Relaxed structures from a DFT study of interstitial N at the 30° Shockley partial in Si (Fd-3m)

They can include metastable forms and reference structures, such as a clean host or a free molecule. Learned potentials proposed many of the starting structures, and made any amorphous part.

The defect in the dipole's cell (NSi576, charge -1), relaxed in r2SCAN:
577
Lattice="20.5541 -18.8822 0.9265 19.5229 18.8822 -0.7957 0 0 15.3992" pbc="T T T"
Si 12.002 9.065 -0.349
Si 27.569 9.819 -0.258
Si 14.199 12.314 -0.344
Si 16.494 5.904 -0.167
Si 25.385 6.667 -0.173
Si 25.363 9.016 -0.181
Si 14.22 9.914 -0.245
Si 21.019 2.742 -0.054
Si 16.548 3.545 -0.096
Si 23.228 3.528 -0.077
Si 23.174 5.881 -0.128
Si 18.723 6.677 -0.131
Si 18.701 9.034 -0.145
Si 20.928 9.81 -0.135
Si 20.94 12.167 -0.103
Si 23.16 12.949 -0.126
Si 16.478 12.965 -0.118
Si 23.199 15.306 -0.056
Si 16.636 15.314 0.033
Si 18.855 16.113 0.026
Si 12.381 -0.408 0.138
Si 14.552 0.396 0.062
Si 21.119 0.387 0.051
Si 25.76 -2.754 0.222
Si 12.421 -2.777 0.266
Si 10.289 -6.037 0.441
Si 10.285 -3.728 0.44
Si 30.366 -3.43 0.403
Si 30.331 -5.821 0.47
Si 8.05 -6.731 0.561
Si 5.883 -2.774 0.678
Si 5.959 -0.391 0.856
Si 32.616 -2.655 0.962
Si 3.796 0.411 0.953
Si 39.581 -0.4 1.099
Si 37.404 0.43 1.173
Si 4.07 2.767 1.17
Si 6.337 3.535 1.244
Si 6.382 5.901 1.314
Si 32.838 -0.329 1.366
Si 33.119 3.629 1.479
Si 33.134 5.96 1.508
Si 8.631 6.66 1.506
Si 28.705 6.707 1.617
Si 28.689 9.046 1.638
Si 10.882 9.859 1.552
Si 9.191 -0.624 1.721
Si 10.953 2.702 1.674
Si 30.907 2.893 1.677
Si 13.137 5.894 1.661
Si 26.507 5.89 1.74
Si 15.362 6.699 1.735
Si 15.339 9.071 1.689
Si 17.679 2.747 1.849
Si 24.353 2.741 1.847
Si 13.176 3.529 1.752
Si 26.553 3.536 1.786
Si 19.841 5.885 1.802
Si 22.061 6.664 1.797
Si 22.038 9.018 1.786
Si 17.582 9.821 1.775
Si 24.255 9.798 1.753
Si 24.257 12.147 1.78
Si 17.603 12.18 1.799
Si 19.839 12.953 1.834
Si 28.844 -0.371 1.939
Si 24.48 0.387 1.927
Si 19.896 3.53 1.859
Si 19.924 15.308 1.934
Si 22.139 16.107 1.906
Si 15.595 -0.397 2.035
Si 22.272 -0.399 1.967
Si 11.25 0.374 2.035
Si 17.801 0.394 1.993
Si 17.985 -16.091 2.131
Si 20.207 -15.306 2.098
Si 20.174 -3.532 2.103
Si 15.72 -2.751 2.123
Si 22.392 -2.752 2.1
Si 20.249 -12.952 2.162
Si 15.825 -12.151 2.222
Si 22.477 -12.171 2.171
Si 15.822 -9.804 2.24
Si 22.49 -9.812 2.194
Si 18.037 -9.022 2.197
Si 24.722 -9.034 2.233
Si 18.012 -6.67 2.179
Si 24.709 -6.672 2.206
Si 13.568 -5.907 2.246
Si 20.228 -5.887 2.163
Si 13.524 -3.553 2.192
Si 26.91 -3.52 2.189
Si 26.941 -5.883 2.274
Si 9.174 -2.884 2.333
Si 29.141 -2.701 2.256
Si 30.892 0.642 2.295
Si 29.207 -9.839 2.383
Si 11.387 -9.07 2.359
Si 11.374 -6.731 2.377
Si 31.463 -6.64 2.425
Si 6.946 -5.96 2.507
Si 33.721 -5.894 2.597
Si 6.966 -3.62 2.554
Si 7.263 0.366 2.704
Si 33.774 -3.539 2.788
Si 36.036 -2.762 2.852
Si 2.733 -0.406 2.877
Si 0.548 0.404 2.939
Si 36.303 -0.407 3.068
Si 34.14 0.401 3.199
Si 7.481 2.708 3.151
Si 34.207 2.778 3.351
Si 32.026 6.722 3.45
Si 9.75 3.439 3.531
Si 9.755 5.831 3.465
Si 11.993 9.038 3.508
Si 29.792 3.724 3.568
Si 29.786 6.03 3.562
Si 11.99 6.658 3.562
Si 14.233 9.821 3.623
Si 27.584 9.802 3.593
Si 14.249 12.189 3.621
Si 14.318 2.741 3.717
Si 27.654 2.769 3.717
Si 16.493 5.888 3.672
Si 23.183 5.882 3.72
Si 18.72 6.669 3.718
Si 25.395 6.672 3.673
Si 18.703 9.027 3.7
Si 25.368 9.021 3.668
Si 20.93 9.806 3.714
Si 20.95 12.163 3.744
Si 23.173 12.948 3.723
Si 16.495 12.955 3.733
Si 27.698 0.401 3.833
Si 21.025 2.746 3.793
Si 16.544 3.531 3.751
Si 23.235 3.528 3.77
Si 16.56 15.315 3.847
Si 23.233 15.305 3.799
Si 18.953 -0.39 3.911
Si 25.524 -0.398 3.901
Si 14.439 0.391 3.943
Si 21.159 0.392 3.888
Si 18.801 16.106 3.86
Si 21.287 -16.11 4.015
Si 23.527 -15.317 4.031
Si 16.841 -3.536 4.047
Si 23.521 -3.539 4.046
Si 19.046 -2.745 4.014
Si 12.227 -0.427 4.045
Si 16.89 -15.301 4.075
Si 23.581 -12.958 4.099
Si 16.921 -12.948 4.131
Si 19.141 -12.167 4.096
Si 19.145 -9.811 4.118
Si 21.368 -9.03 4.115
Si 21.346 -6.673 4.095
Si 16.897 -5.889 4.104
Si 23.571 -5.895 4.115
Si 12.416 -2.774 4.124
Si 25.743 -2.746 4.076
Si 25.822 -12.183 4.157
Si 25.846 -9.815 4.172
Si 14.711 -9.027 4.174
Si 14.689 -6.679 4.16
Si 28.093 -6.654 4.224
Si 12.507 -9.831 4.26
Si 28.086 -9.034 4.28
Si 10.246 -5.919 4.301
Si 30.335 -5.836 4.314
Si 10.227 -3.557 4.306
Si 30.347 -3.448 4.254
Si 8.048 -6.732 4.415
Si 5.932 -2.795 4.527
Si 6.142 -0.432 4.645
Si 32.631 -2.732 4.667
Si 30.936 0.615 4.743
Si 3.936 0.391 4.76
Si 39.502 -0.407 4.977
Si 4.089 2.756 5.011
Si 32.985 -0.406 5.073
Si 37.309 0.396 5.052
Si 6.351 3.521 5.079
Si 6.387 5.889 5.156
Si 33.134 3.614 5.294
Si 33.14 5.949 5.349
Si 30.932 2.866 5.398
Si 8.632 6.649 5.352
Si 10.873 9.844 5.406
Si 10.923 2.681 5.539
Si 13.127 5.871 5.518
Si 28.698 6.718 5.527
Si 15.363 9.004 5.547
Si 28.688 9.054 5.519
Si 13.159 3.504 5.606
Si 26.54 3.549 5.639
Si 26.499 5.9 5.599
Si 15.366 6.649 5.585
Si 22.062 6.663 5.645
Si 22.036 9.015 5.637
Si 17.59 9.803 5.624
Si 24.253 9.794 5.605
Si 24.252 12.142 5.637
Si 28.978 -0.358 5.69
Si 24.343 2.745 5.706
Si 17.681 2.755 5.7
Si 19.899 3.532 5.708
Si 19.842 5.887 5.652
Si 17.613 12.163 5.651
Si 19.844 12.949 5.676
Si 22.129 16.105 5.737
Si 15.631 -0.396 5.841
Si 22.243 -0.399 5.845
Si 17.826 0.4 5.817
Si 24.442 0.392 5.823
Si 19.9 15.307 5.762
Si 20.16 -3.535 5.949
Si 22.371 -2.752 5.944
Si 17.959 -16.116 5.981
Si 20.187 -15.318 5.953
Si 20.237 -12.96 6.014
Si 22.466 -12.173 6.023
Si 22.484 -9.814 6.044
Si 18.035 -9.024 6.048
Si 18.006 -6.672 6.031
Si 20.22 -5.889 6.012
Si 13.533 -3.554 6.043
Si 26.905 -3.513 6.033
Si 15.729 -2.75 5.967
Si 11.09 0.349 5.986
Si 15.825 -12.153 6.069
Si 15.82 -9.806 6.091
Si 24.718 -9.034 6.084
Si 24.708 -6.67 6.053
Si 13.574 -5.907 6.091
Si 26.942 -5.881 6.118
Si 29.143 -2.695 6.098
Si 29.2 -9.851 6.233
Si 11.388 -9.072 6.192
Si 11.379 -6.734 6.183
Si 31.44 -6.655 6.283
Si 9.15 -2.876 6.314
Si 6.94 -5.967 6.364
Si 6.953 -3.628 6.437
Si 33.691 -5.905 6.468
Si 33.725 -3.536 6.585
Si 35.991 -2.772 6.7
Si 2.784 -0.407 6.669
Si 0.589 0.394 6.743
Si 7.097 0.393 6.658
Si 9.146 -0.623 6.966
Si 36.155 -0.408 6.956
Si 7.452 2.723 7.022
Si 33.946 0.406 7.091
Si 34.159 2.768 7.202
Si 9.745 5.829 7.32
Si 32.034 6.702 7.301
Si 9.735 3.442 7.388
Si 29.855 3.529 7.408
Si 29.834 5.892 7.407
Si 11.983 6.649 7.414
Si 11.987 9.026 7.359
Si 14.274 12.115 7.429
Si 16.495 5.901 7.542
Si 25.384 6.668 7.53
Si 25.362 9.017 7.522
Si 14.241 9.77 7.454
Si 27.57 9.816 7.451
Si 27.845 0.424 7.629
Si 14.331 2.744 7.568
Si 21.017 2.744 7.647
Si 27.656 2.766 7.556
Si 16.549 3.543 7.609
Si 23.227 3.529 7.625
Si 23.172 5.882 7.575
Si 18.724 6.673 7.572
Si 18.702 9.03 7.56
Si 20.929 9.807 7.567
Si 20.938 12.164 7.599
Si 16.497 12.941 7.574
Si 23.159 12.947 7.575
Si 23.199 15.304 7.647
Si 25.631 -0.398 7.721
Si 16.547 15.301 7.685
Si 18.795 16.098 7.699
Si 12.381 -0.408 7.839
Si 18.911 -0.394 7.773
Si 14.552 0.395 7.763
Si 21.116 0.389 7.752
Si 21.29 -16.119 7.856
Si 16.86 -15.326 7.925
Si 23.53 -15.326 7.87
Si 23.58 -12.967 7.942
Si 19.128 -12.178 7.947
Si 21.34 -6.678 7.941
Si 16.837 -3.536 7.901
Si 23.498 -3.539 7.881
Si 25.714 -2.753 7.905
Si 19.043 -2.748 7.869
Si 16.907 -12.967 7.98
Si 25.822 -12.196 8.001
Si 19.139 -9.82 7.968
Si 25.839 -9.827 8.019
Si 14.705 -9.035 8.026
Si 21.362 -9.035 7.965
Si 14.679 -6.684 8.014
Si 16.889 -5.891 7.957
Si 23.562 -5.897 7.958
Si 12.425 -2.776 7.969
Si 12.494 -9.831 8.112
Si 28.077 -9.044 8.129
Si 28.074 -6.665 8.073
Si 10.289 -6.037 8.145
Si 10.289 -3.728 8.144
Si 30.298 -3.451 8.102
Si 30.308 -5.844 8.168
Si 8.051 -6.733 8.267
Si 5.883 -2.776 8.38
Si 32.576 -2.724 8.472
Si 5.957 -0.394 8.556
Si 3.793 0.407 8.652
Si 39.549 -0.415 8.786
Si 37.355 0.384 8.846
Si 4.067 2.762 8.869
Si 6.334 3.529 8.943
Si 32.839 -0.418 9.029
Si 6.375 5.892 9.014
Si 33.121 3.568 9.182
Si 33.137 5.916 9.208
Si 8.625 6.646 9.205
Si 28.708 6.696 9.332
Si 28.692 9.039 9.347
Si 10.867 9.841 9.254
Si 9.191 -0.624 9.422
Si 10.952 2.7 9.377
Si 30.911 2.83 9.378
Si 13.134 5.893 9.371
Si 26.506 5.891 9.443
Si 15.343 9.059 9.434
Si 24.351 2.741 9.55
Si 13.175 3.527 9.455
Si 26.551 3.539 9.493
Si 19.84 5.886 9.507
Si 15.362 6.691 9.454
Si 22.059 6.665 9.5
Si 22.036 9.018 9.49
Si 17.583 9.82 9.482
Si 24.254 9.797 9.456
Si 24.255 12.147 9.482
Si 17.597 12.18 9.516
Si 19.832 12.955 9.533
Si 28.826 -0.373 9.631
Si 24.476 0.387 9.63
Si 17.677 2.751 9.556
Si 19.896 3.53 9.562
Si 19.888 15.312 9.615
Si 22.115 16.106 9.594
Si 15.596 -0.396 9.737
Si 22.269 -0.401 9.667
Si 11.249 0.373 9.736
Si 17.8 0.397 9.697
Si 17.96 -16.129 9.82
Si 20.185 -15.326 9.794
Si 20.17 -3.535 9.803
Si 15.724 -2.751 9.825
Si 22.387 -2.755 9.801
Si 20.234 -12.969 9.86
Si 15.818 -12.167 9.92
Si 22.463 -12.185 9.87
Si 15.818 -9.816 9.939
Si 22.476 -9.826 9.892
Si 18.032 -9.03 9.896
Si 24.706 -9.049 9.932
Si 18.01 -6.676 9.878
Si 24.681 -6.688 9.897
Si 13.569 -5.906 9.948
Si 20.226 -5.891 9.862
Si 13.527 -3.552 9.895
Si 26.829 -3.544 9.855
Si 29.019 -2.709 9.908
Si 26.902 -5.906 9.961
Si 9.173 -2.884 10.034
Si 30.912 0.566 10.003
Si 29.194 -9.857 10.083
Si 11.388 -9.071 10.062
Si 11.376 -6.732 10.08
Si 31.434 -6.664 10.123
Si 6.944 -5.959 10.208
Si 33.715 -5.975 10.233
Si 6.966 -3.619 10.255
Si 33.741 -3.644 10.27
Si 7.262 0.367 10.403
Si 35.98 -2.795 10.54
Si 2.721 -0.407 10.57
Si 0.529 0.395 10.627
Si 36.295 -0.442 10.768
Si 34.111 0.274 10.932
Si 7.481 2.71 10.852
Si 34.19 2.688 11.062
Si 32.03 6.703 11.144
Si 9.751 3.443 11.233
Si 9.756 5.836 11.168
Si 11.986 9.057 11.22
Si 29.812 3.667 11.279
Si 29.798 5.986 11.267
Si 11.988 6.672 11.268
Si 27.583 9.804 11.294
Si 14.213 9.878 11.346
Si 14.213 12.266 11.324
Si 14.318 2.744 11.422
Si 27.656 2.759 11.419
Si 16.489 5.899 11.393
Si 23.183 5.881 11.422
Si 18.718 6.674 11.422
Si 25.395 6.67 11.376
Si 18.7 9.033 11.409
Si 25.369 9.02 11.37
Si 20.927 9.811 11.416
Si 20.943 12.168 11.447
Si 16.479 12.97 11.445
Si 23.167 12.951 11.422
Si 27.697 0.395 11.534
Si 21.026 2.743 11.495
Si 16.542 3.538 11.46
Si 23.236 3.526 11.473
Si 23.219 15.309 11.488
Si 18.955 -0.393 11.612
Si 25.525 -0.408 11.6
Si 14.439 0.393 11.645
Si 21.16 0.389 11.591
Si 16.538 15.329 11.55
Si 18.784 16.112 11.551
Si 21.276 -16.12 11.709
Si 23.516 -15.328 11.728
Si 16.845 -3.539 11.749
Si 23.516 -3.545 11.749
Si 19.052 -2.748 11.719
Si 12.228 -0.425 11.747
Si 16.865 -15.339 11.767
Si 16.907 -12.977 11.825
Si 23.569 -12.971 11.797
Si 19.128 -12.183 11.794
Si 19.138 -9.824 11.817
Si 21.361 -9.039 11.815
Si 21.342 -6.681 11.795
Si 16.899 -5.893 11.805
Si 23.566 -5.902 11.816
Si 30.174 -3.522 11.835
Si 12.416 -2.772 11.825
Si 25.737 -2.757 11.779
Si 25.808 -12.201 11.856
Si 25.824 -9.841 11.871
Si 14.71 -9.034 11.873
Si 14.69 -6.684 11.86
Si 28.032 -6.711 11.902
Si 12.508 -9.845 11.956
Si 28.056 -9.072 11.979
Si 10.245 -5.917 12
Si 30.236 -5.877 11.982
Si 10.227 -3.555 12.005
Si 8.047 -6.73 12.114
Si 32.467 -3.517 12.193
Si 5.922 -2.791 12.221
Si 6.137 -0.428 12.343
Si 3.93 0.393 12.454
Si 30.998 0.49 12.465
Si 39.502 -0.404 12.678
Si 37.315 0.408 12.742
Si 4.088 2.758 12.709
Si 6.351 3.526 12.778
Si 33.073 -0.506 12.941
Si 6.391 5.896 12.856
Si 33.139 3.59 12.99
Si 33.139 5.932 13.044
Si 30.96 2.777 13.102
Si 8.637 6.666 13.052
Si 10.88 9.902 13.111
N 33.104 -2.229 13.211
Si 10.925 2.688 13.241
Si 13.126 5.884 13.221
Si 28.702 6.709 13.217
Si 28.69 9.048 13.213
Si 13.159 3.514 13.308
Si 26.546 3.54 13.342
Si 26.502 5.892 13.299
Si 15.355 6.691 13.296
Si 22.062 6.665 13.345
Si 22.036 9.018 13.336
Si 15.339 9.061 13.27
Si 17.581 9.821 13.327
Si 24.253 9.796 13.304
Si 24.25 12.145 13.334
Si 28.981 -0.385 13.378
Si 24.347 2.74 13.406
Si 17.683 2.752 13.4
Si 19.9 3.532 13.408
Si 19.843 5.887 13.352
Si 17.602 12.182 13.362
Si 19.837 12.957 13.379
Si 22.127 16.109 13.432
Si 15.632 -0.397 13.541
Si 22.248 -0.403 13.546
Si 17.827 0.398 13.516
Si 24.448 0.385 13.523
Si 19.898 15.315 13.456
Si 20.189 -15.314 13.648
Si 17.963 -16.107 13.672
Si 20.238 -12.958 13.713
Si 22.466 -12.172 13.722
Si 22.484 -9.814 13.744
Si 18.034 -9.028 13.747
Si 18.009 -6.675 13.732
Si 20.225 -5.892 13.715
Si 13.533 -3.556 13.742
Si 20.17 -3.537 13.656
Si 26.924 -3.521 13.732
Si 15.729 -2.752 13.666
Si 22.386 -2.756 13.656
Si 11.09 0.354 13.686
Si 15.824 -12.164 13.765
Si 15.82 -9.814 13.788
Si 24.716 -9.035 13.785
Si 24.708 -6.672 13.756
Si 13.574 -5.909 13.789
Si 26.942 -5.889 13.814
Si 29.167 -2.714 13.778
Si 29.21 -9.83 13.931
Si 11.388 -9.073 13.884
Si 11.379 -6.736 13.879
Si 31.419 -6.579 13.941
Si 33.552 -5.527 13.974
Si 9.146 -2.873 14.01
Si 6.937 -5.962 14.061
Si 6.947 -3.623 14.131
Si 2.787 -0.403 14.368
Si 0.597 0.404 14.441
Si 7.096 0.398 14.357
Si 33.863 -3.182 14.479
Si 36.142 -2.696 14.483
Si 9.145 -0.62 14.664
Si 36.216 -0.342 14.692
Si 7.454 2.73 14.722
Si 34.005 0.489 14.854
Si 34.183 2.831 14.921
Si 9.753 5.847 15.018
Si 32.032 6.708 14.989
Si 9.737 3.456 15.087
Si 29.863 3.522 15.086
Si 29.836 5.887 15.094
Si 11.99 6.68 15.112
Si 27.858 0.405 15.324
Si 14.331 2.744 15.265
Si 27.668 2.752 15.256
Si 25.641 -0.402 15.42
Si 18.914 -0.397 15.471
Si 21.295 -16.11 15.553
Si 16.887 -15.3 15.627
Si 23.535 -15.319 15.568
Si 23.586 -12.959 15.641
Si 19.139 -12.165 15.647
Si 21.351 -6.671 15.645
Si 16.837 -3.537 15.6
Si 23.531 -3.535 15.595
Si 19.045 -2.75 15.569
Si 16.919 -12.948 15.68
Si 25.828 -12.187 15.701
Si 19.147 -9.81 15.668
Si 25.849 -9.817 15.719
Si 14.705 -9.036 15.723
Si 21.37 -9.028 15.667
Si 14.68 -6.686 15.711
Si 16.889 -5.891 15.656
Si 23.577 -5.893 15.665
Si 12.493 -9.827 15.805
Si 28.087 -9.027 15.829
Si 28.092 -6.645 15.774
